Relaxed structures: amorphous Co62B22Hf16

A learned potential made each cell by melting and quenching, and DFT then relaxed it at 0 K.

A cell of the glass, with its volume free (22 B, 62 Co and 16 Hf atoms), relaxed in r2SCAN:
100
Lattice="10.3704 0 0 0 10.3704 0 0 0 10.3704" pbc="T T T"
Co 10.156 6.196 0.008
Co 3.994 3.624 0.128
Co 3.493 6.105 0.12
B 8.745 7.601 0.212
Hf 0.562 8.792 0.191
Co 3.269 9.425 0.227
B 8.924 0.247 0.303
Co 5.885 9.749 0.619
B 5.295 1.874 0.735
Co 6.556 3.431 0.716
Hf 2.213 1.372 0.914
Co 5.54 5.544 0.866
Co 8.684 2.153 0.972
Co 6.908 7.411 0.959
B 2.77 7.743 0.97
Co 8.618 4.426 1.411
Co 2.092 4.071 1.641
Co 8.561 9.102 1.594
B 0.245 5.056 1.658
Co 4.651 8.127 1.73
Co 1.278 6.813 1.854
Co 4.415 0.504 1.963
Co 10.2 0.463 2.031
Hf 7.048 0.872 2.603
Hf 8.905 6.671 2.612
B 5.903 6.878 2.621
Hf 4.618 3.088 2.734
Hf 3.527 5.963 2.735
Co 6.62 5.121 2.867
Co 0.281 8.521 3.028
Co 6.753 8.637 2.952
Hf 2.714 9.227 3.031
Hf 0.039 2.982 3.089
Co 7.769 3.281 3.272
Co 2.263 1.693 3.354
B 2.377 3.846 3.716
Co 0.901 5.348 3.687
B 4.109 0.989 3.818
B 0.179 0.553 3.969
Co 8.852 9.549 4.016
Co 5.131 9.705 4.322
Co 5.044 7.27 4.416
Co 1.879 7.23 4.632
B 6.919 2.223 4.669
Co 8.905 1.731 4.774
Co 7.421 6.74 4.84
B 7.092 8.726 4.831
Co 9.985 7.113 5.017
Co 9.079 4.725 5.123
Co 3.221 5.263 5.139
Co 1.061 9.429 5.141
Co 3.066 0.337 5.337
Co 3.251 2.834 5.31
Hf 5.834 4.559 5.283
Co 1.062 1.591 5.445
Co 5.217 1.703 5.375
Co 7.128 0.245 5.527
Co 1.135 4.129 5.719
Co 9.659 0.01 6.132
B 5.108 10.319 6.307
Co 7.384 2.95 6.432
Hf 3.404 8.433 6.415
Co 5.982 8.443 6.412
Co 8.454 8.425 6.355
B 8.844 6.34 6.56
Co 4.679 6.279 6.741
B 2.036 2.525 6.966
Co 1.976 6.178 6.995
B 8.279 4.691 7.129
Co 0.571 8.071 7.051
Hf 9.829 2.536 7.187
Co 7.007 6.461 7.327
Co 3.704 1.108 7.381
Co 3.39 4.198 7.369
B 6.674 4.499 7.642
Co 7.661 0.86 7.685
B 1.368 3.994 7.823
Co 10.116 5.215 7.844
Hf 1.523 0.122 7.914
B 7.262 8.514 7.954
Hf 5.484 2.577 8.252
Co 9.398 9.912 8.341
Co 5.673 10.053 8.252
B 3.515 6.113 8.373
Co 9.115 7.491 8.492
B 3.683 9.626 8.622
B 0.722 6.875 8.736
Co 2.514 7.877 8.822
Co 7.965 3.249 8.905
Co 5.243 5.106 8.876
Co 2.397 2.574 9.001
B 8.811 1.486 9.322
Co 1.865 5.261 9.261
Hf 5.227 7.724 9.257
Hf 7.75 5.619 9.632
Co 4.255 0.928 9.744
Co 7.716 9.154 9.754
Co 0.223 1.026 9.881
Co 6.901 1.181 9.996
Hf 0.123 3.573 10.103

A cell of the glass, with its volume free (22 B, 62 Co and 16 Hf atoms), relaxed in r2SCAN:
100
Lattice="10.3616 0 0 0 10.3616 0 0 0 10.3616" pbc="T T T"
Co 8.973 2.025 0.202
Co 2.966 4.584 0.316
Co 5.565 9.564 0.292
Co 1.16 6.459 0.414
B 0.931 4.488 0.493
B 7.348 5.839 0.484
Co 7.549 3.872 0.842
B 0.297 8.251 0.798
Hf 1.12 0.45 1.002
Co 8.889 7.171 0.988
Co 6.065 7.385 1.043
Co 5.35 5.196 1.113
B 2.107 8.196 1.14
Co 4.291 1.116 1.165
Co 6.899 1.239 1.314
Co 7.577 9.241 1.384
B 8.893 0.579 1.605
Co 10.236 3.266 1.673
Co 4.025 8.815 1.908
B 1.19 5.093 2.065
Hf 2.368 2.906 2.29
Co 9.871 9.271 2.318
Co 9.363 5.203 2.45
Co 7.171 5.829 2.535
Hf 3.347 6.242 2.474
Hf 5.645 3.146 2.59
B 3.29 0.448 2.71
Co 8.251 2.595 2.723
Co 0.559 7.047 2.724
Co 5.562 0.146 2.92
Co 6.103 8.141 3.19
Co 2.103 8.812 3.194
Co 10.094 1.291 3.254
Co 8.533 7.624 3.391
Co 1.744 0.669 3.86
Hf 7.883 10.242 3.856
B 3.662 3.946 4.042
Co 1.775 4.882 4.007
Co 5.374 5.228 4.01
Co 4.121 1.788 4.133
Co 3.945 9.713 4.339
Co 7.924 4.425 4.359
Co 0.047 8.878 4.504
Co 10.087 3.346 4.565
Co 4.393 7.436 4.571
B 8.461 2.123 4.68
Co 9.747 6.022 4.684
Co 6.519 2.412 4.796
B 3.559 5.492 4.939
Co 6.951 6.655 4.894
B 5.621 0.694 5.2
Hf 1.859 7.176 5.431
Hf 2.23 2.571 5.618
Co 5.993 9.054 5.647
B 6.494 4.484 5.729
B 0.712 4.774 5.683
Co 4.615 3.805 5.825
Co 2.03 9.839 5.795
Hf 10.088 0.796 5.86
B 3.987 8.681 6.118
B 9.413 4.619 6.182
Hf 8.684 7.975 6.203
Co 7.595 0.692 6.29
Co 4.009 0.493 6.486
Co 8.202 3.08 6.46
Co 2.453 4.945 6.601
Hf 5.087 6.376 6.832
Co 7.803 5.503 7.023
B 5.855 0.225 7.135
Co 0.104 6.05 7.206
Co 0.598 8.667 7.17
Co 5.705 2.229 7.266
Co 0.369 3.414 7.253
B 7.136 9.405 7.326
B 6.248 4.173 7.485
Co 2.914 8.673 7.731
B 3.671 2.169 7.8
Co 9.133 9.742 8.043
B 2.219 3.177 8.125
Co 5.208 8.902 8.07
Hf 1.688 0.685 8.19
Co 4.057 4.155 8.165
B 1.578 7.136 8.22
Co 9.471 1.737 8.298
Co 7.679 3.164 8.703
Co 4.541 0.647 8.822
Co 1.666 5.128 8.817
Co 9.898 7.461 9.019
Hf 7.181 0.582 9.165
Co 6.341 5.363 9.159
Hf 7.302 7.741 9.161
Hf 9.277 4.976 9.44
Co 1.368 8.72 9.572
B 4.559 5.075 9.74
Co 0.757 2.867 9.758
Hf 3.727 7.278 9.801
Co 2.978 2.22 9.888
Hf 5.454 2.875 9.903
Co 3.207 9.851 10.246
Co 9.394 9.659 10.295

A cell of the glass, with its volume free (22 B, 62 Co and 16 Hf atoms), relaxed in r2SCAN:
100
Lattice="10.3776 0 0 0 10.3776 0 0 0 10.3776" pbc="T T T"
Co 1.488 2.507 0.057
Co 6.796 3.068 0.159
Co 9.364 3.269 0.18
Hf 0.901 0.092 0.337
B 5.684 4.871 0.47
Co 7.847 5.304 0.562
B 4.584 0.443 0.802
Co 9.08 9.324 0.805
Co 6.675 9.73 0.944
Hf 3.65 6.261 1.001
Co 9.742 6.706 1.074
Co 8.412 1.295 1.154
Co 3.193 9.471 1.216
Co 1.395 7.719 1.276
B 9.746 4.681 1.578
Co 4.632 3.71 1.73
Co 3.153 1.564 1.887
Co 2.413 3.858 1.851
B 6.502 4.138 1.868
Co 5.112 8.196 1.902
B 9.735 0.251 2.309
Hf 7.773 7.598 2.273
Co 8.234 3.623 2.384
Co 5.787 5.911 2.432
Hf 6.068 1.592 2.465
Hf 0.317 2.456 2.559
Co 0.946 5.457 2.696
Co 10.201 8.723 2.782
Co 1.724 10.3 2.819
B 9.222 5.673 2.89
Co 2.867 7.983 3.012
B 6.252 9.51 2.979
Co 4.319 10.046 3.19
B 1.069 7.301 3.348
Co 8.092 10.03 3.391
B 3.917 3.012 3.504
Co 3.694 5.096 3.495
B 4.396 6.945 3.649
Co 5.938 3.843 3.805
Co 8.263 2.023 4.123
Co 7.591 5.677 4.081
Co 6.086 7.834 4.149
Co 10.357 0.313 4.296
Co 1.792 3.707 4.323
Co 9.595 4.227 4.292
Co 9.885 6.814 4.497
B 9.363 8.779 4.618
Co 1.278 8.768 4.766
Hf 2.845 1.109 4.929
B 7.608 3.844 4.914
Co 6.011 10.058 4.974
Co 3.943 8.537 5.072
Hf 2.287 6.284 5.265
Co 3.894 3.638 5.461
Co 0.243 2.303 5.636
Hf 5.947 2.091 5.721
Hf 5.379 5.786 5.654
Co 7.77 8.009 5.752
Hf 8.499 0.213 6.128
Co 0.37 4.751 6.07
B 5.741 8.436 6.238
B 2.5 9.232 6.352
Co 0.796 0.126 6.513
Co 8.443 2.943 6.551
Hf 8.391 5.632 6.602
Hf 0.034 8.055 6.905
Co 2.115 3.567 7.006
Co 4.512 9.982 7.047
Co 3.666 7.674 7.234
B 2.708 0.35 7.335
B 4.76 3.761 7.305
Co 3.874 1.949 7.389
B 9.976 1.557 7.556
Co 3.51 5.264 7.639
Co 1.139 5.907 7.812
Co 6.143 7.237 7.8
Co 6.692 10.104 7.848
Co 6.292 2.663 8.092
Co 10.278 3.583 8.137
Co 1.55 1.669 8.193
Co 1.942 9.239 8.353
Co 9.752 10.16 8.642
Co 8.021 4.064 8.725
Co 8.321 1.736 8.815
Co 5.738 4.905 8.752
B 7.365 5.967 8.908
B 4.539 6.522 8.886
Co 9.439 5.904 9.044
Hf 8.077 8.179 9.143
Co 2.591 6.943 9.188
B 10.263 1.878 9.338
Co 3.337 0.637 9.526
Hf 4.788 8.874 9.518
Co 0.335 7.866 9.561
Co 5.961 0.986 9.744
Hf 4.049 3.108 9.74
B 7.941 0.112 9.855
B 2.353 8.587 10.141
Hf 1.105 4.975 10.289
Co 6.068 6.842 10.365
